Relaxed structures: Fm-3m Ir(100) on Pm-3n Nb3Au(100)

4 cells of Ir(100) on 1 of Nb3Au(100), with [01-1] along [010]; the film is strained by −4.0% and −4.0% in the plane and +3.0% along its normal. The learned potential PET-MAD placed the film on the substrate, for up to three pairs of terminations. DFT then relaxed up to 6 Å on each side of the interface, with the rest of the substrate held and the rest of the film rigid, and the same atoms of each slab alone.

The interface (Au5Ir28Nb15), relaxed in r2SCAN+rVV10:
48
Lattice="5.2034 0 0 0 5.2034 0 0 0 38.4" pbc="T T F"
Nb 5.193 2.581 6.554
Au 0.007 5.185 7.591
Nb 2.603 1.326 7.774
Nb 2.607 3.86 7.769
Nb 0.004 2.588 8.978
Au 2.605 2.594 10.322
Nb 1.302 5.195 10.259
Nb 3.904 5.197 10.257
Nb 0 2.602 11.592
Au 0 0 12.893
Nb 2.602 1.301 12.893
Nb 2.602 3.902 12.893
Nb 5.172 2.602 14.266
Nb 1.287 0 15.445
Nb 3.884 0 15.439
Au 2.566 2.602 15.498
Nb 5.196 2.602 17.01
Au 5.166 0.001 17.924
Nb 2.557 1.289 18.026
Nb 2.557 3.912 18.028
Ir 4.195 2.598 19.576
Ir 1.487 2.599 20.136
Ir 1.35 5.201 20.223
Ir 3.913 5.199 20.245
Ir 0.013 1.313 22.14
Ir 2.62 1.305 22.138
Ir 0.014 3.885 22.14
Ir 2.62 3.892 22.138
Ir 1.315 2.599 24.12
Ir 3.918 2.599 24.106
Ir 1.323 5.201 24.105
Ir 3.925 5.201 24.114
Ir 0.021 1.298 26.092
Ir 2.623 1.298 26.092
Ir 0.021 3.9 26.092
Ir 2.623 3.9 26.092
Ir 1.323 2.598 28.071
Ir 3.925 2.598 28.071
Ir 1.323 5.199 28.071
Ir 3.925 5.199 28.071
Ir 0.024 1.295 30.041
Ir 2.626 1.295 30.041
Ir 0.024 3.897 30.041
Ir 2.626 3.897 30.041
Ir 1.327 2.594 31.953
Ir 3.929 2.594 31.953
Ir 1.327 5.196 31.953
Ir 3.929 5.196 31.953

The strained slab of Fm-3m Ir(100) alone (Ir28), relaxed in r2SCAN+rVV10:
28
Lattice="5.2034 0 0 0 5.2034 0 0 0 25.6" pbc="T T F"
Ir 1.322 2.599 6.913
Ir 3.924 2.599 6.913
Ir 1.323 5.201 6.913
Ir 3.924 5.201 6.913
Ir 0.022 1.298 8.826
Ir 2.623 1.298 8.826
Ir 0.022 3.9 8.826
Ir 2.624 3.9 8.826
Ir 1.323 2.599 10.812
Ir 3.924 2.599 10.812
Ir 1.323 5.2 10.812
Ir 3.924 5.2 10.812
Ir 0.021 1.298 12.8
Ir 2.623 1.298 12.8
Ir 0.021 3.9 12.8
Ir 2.623 3.9 12.8
Ir 1.323 2.598 14.779
Ir 3.925 2.598 14.779
Ir 1.323 5.199 14.779
Ir 3.925 5.199 14.779
Ir 0.024 1.295 16.749
Ir 2.626 1.295 16.749
Ir 0.024 3.897 16.749
Ir 2.626 3.897 16.749
Ir 1.327 2.594 18.661
Ir 3.929 2.594 18.661
Ir 1.327 5.196 18.661
Ir 3.929 5.196 18.661

The interface (Au5Ir28Nb15), relaxed in r2SCAN+rVV10:
48
Lattice="5.2034 0 0 0 5.2034 0 0 0 38.4" pbc="T T F"
Au 2.603 2.583 6.746
Nb 1.238 5.186 6.863
Nb 3.96 5.188 6.869
Nb 0.001 2.594 7.885
Nb 2.601 1.298 9.299
Nb 2.598 3.907 9.292
Au 0.001 5.194 9.367
Nb 5.201 2.594 10.548
Nb 1.301 0 11.899
Nb 3.902 0 11.899
Au 2.602 2.602 11.899
Nb 5.18 2.605 13.144
Au 5.195 0.017 14.528
Nb 2.563 1.289 14.514
Nb 2.558 3.936 14.486
Nb 5.149 2.624 15.622
Au 2.436 2.604 16.986
Nb 3.851 0.009 17.19
Nb 1.269 5.198 17.464
Nb 4.951 2.571 18.119
Ir 3.192 3.976 19.429
Ir 3.307 1.299 19.838
Ir 0.741 1.242 19.98
Ir 0.682 3.915 19.992
Ir 2.021 2.572 21.858
Ir 4.588 2.585 21.887
Ir 2.042 5.167 21.935
Ir 4.599 5.189 21.861
Ir 0.699 1.281 23.843
Ir 3.303 1.278 23.876
Ir 0.706 3.882 23.854
Ir 3.312 3.878 23.862
Ir 2.001 2.579 25.841
Ir 4.603 2.579 25.841
Ir 2.001 5.18 25.841
Ir 4.603 5.18 25.841
Ir 0.701 1.276 27.82
Ir 3.303 1.276 27.82
Ir 0.701 3.878 27.82
Ir 3.303 3.878 27.82
Ir 2.004 2.575 29.79
Ir 4.606 2.575 29.79
Ir 2.004 5.177 29.79
Ir 4.606 5.177 29.79
Ir 0.705 1.273 31.702
Ir 3.307 1.273 31.702
Ir 0.705 3.874 31.702
Ir 3.307 3.874 31.702
